Relaxed structures: Fm-3m Ag(111) on P-3m1 BaMg2As2(0001)

7 cells of Ag(111) on 3 of BaMg2As2(0001), with [12-3] along [1-100]; the film is strained by +1.3% and +1.3% in the plane and −0.8% along its normal. The learned potential PET-MAD placed the film on the substrate, for up to three pairs of terminations. DFT then relaxed up to 6 Å on each side of the interface, with the rest of the substrate held and the rest of the film rigid, and the same atoms of each slab alone.

The interface (Ag35As18Ba9Mg18), relaxed in r2SCAN+rVV10:
80
Lattice="0 7.7389 0 -6.702 -3.8694 0 0 0 46.08" pbc="T T F"
Mg -4.472 -2.578 6.728
Mg -2.239 1.292 6.728
Mg -0.004 5.161 6.728
As -2.237 -1.289 7.305
As -4.471 2.58 7.305
As -0.003 2.58 7.305
Ba -6.7 -3.865 9.502
Ba -4.466 0.005 9.502
Ba -2.232 3.874 9.502
As -4.468 -2.58 11.608
As -2.234 1.29 11.608
As 0 5.159 11.608
Mg -2.234 -1.29 12.406
Mg -4.468 2.58 12.406
Mg 0 2.58 12.406
Mg -4.468 -2.58 14.303
Mg -2.234 1.29 14.303
Mg 0 5.159 14.303
As -2.234 -1.29 15.102
As -4.468 2.58 15.102
As 0 2.58 15.102
Ba -4.468 0 17.219
Ba 0 0 17.219
Ba -2.234 3.869 17.219
As -4.468 -2.58 19.337
As -2.234 1.29 19.337
As 0 5.159 19.337
Mg -2.234 -1.29 20.135
Mg -4.468 2.58 20.135
Mg 0 2.58 20.135
Mg -4.468 -2.58 22.032
Mg -2.234 1.29 22.032
Mg 0 5.159 22.032
As -2.234 -1.29 22.831
As -4.468 2.58 22.831
As 0 2.58 22.831
Ba -4.473 -0.002 24.933
Ba -6.698 3.869 24.93
Ba -2.233 3.876 24.947
As -2.228 1.291 27.046
As -6.7 1.294 27.077
As -4.466 5.159 27.09
Mg -6.69 -1.29 27.766
Mg -2.247 -1.262 27.76
Mg -4.463 2.555 27.755
Ag -2.835 0.734 29.841
Ag -4.713 -1.587 29.873
Ag -5.8 1.194 29.873
Ag -6.687 -3.743 30.016
Ag -0.952 2.882 30.243
Ag -3.808 3.454 30.204
Ag -1.881 5.641 30.256
Ag -4.444 0.123 32.231
Ag -6.297 -2.109 32.375
Ag -1.587 -0.356 32.38
Ag -2.562 2.318 32.436
Ag -5.452 2.844 32.364
Ag -3.5 5.118 32.444
Ag -0.585 4.538 32.454
Ag -3.175 -0.983 34.706
Ag -6.047 -0.43 34.706
Ag -1.26 1.228 34.706
Ag -4.132 1.781 34.706
Ag -2.217 3.992 34.706
Ag -5.09 4.545 34.706
Ag -0.302 6.203 34.706
Ag -6.684 -3.75 37.032
Ag -4.769 -1.539 37.032
Ag -2.854 0.672 37.032
Ag -5.727 1.225 37.032
Ag -0.94 2.883 37.032
Ag -3.812 3.436 37.032
Ag -1.897 5.647 37.032
Ag -6.365 -2.089 39.364
Ag -1.578 -0.431 39.364
Ag -4.45 0.122 39.364
Ag -2.535 2.333 39.364
Ag -5.408 2.886 39.364
Ag -0.621 4.544 39.364
Ag -3.493 5.097 39.364

The strained slab of Fm-3m Ag(111) alone (Ag35), relaxed in r2SCAN+rVV10:
35
Lattice="0 7.7389 0 -6.702 -3.8694 0 0 0 22.4" pbc="T T F"
Ag -6.681 -3.742 6.546
Ag -4.766 -1.53 6.545
Ag -2.851 0.679 6.545
Ag -5.721 1.233 6.545
Ag -0.938 2.89 6.545
Ag -3.809 3.445 6.545
Ag -1.892 5.654 6.546
Ag -6.356 -2.087 8.879
Ag -1.572 -0.425 8.878
Ag -4.443 0.125 8.88
Ag -2.529 2.337 8.878
Ag -5.403 2.887 8.878
Ag -0.613 4.547 8.878
Ag -3.486 5.1 8.878
Ag -3.167 -0.982 11.196
Ag -6.039 -0.429 11.196
Ag -1.252 1.229 11.196
Ag -4.124 1.782 11.196
Ag -2.209 3.993 11.196
Ag -5.081 4.546 11.196
Ag -0.294 6.204 11.196
Ag -6.676 -3.749 13.522
Ag -4.761 -1.538 13.522
Ag -2.846 0.673 13.522
Ag -5.719 1.226 13.522
Ag -0.931 2.884 13.522
Ag -3.804 3.437 13.522
Ag -1.889 5.648 13.522
Ag -6.357 -2.088 15.855
Ag -1.57 -0.43 15.855
Ag -4.442 0.123 15.855
Ag -2.527 2.334 15.855
Ag -5.399 2.887 15.855
Ag -0.612 4.545 15.855
Ag -3.485 5.098 15.855
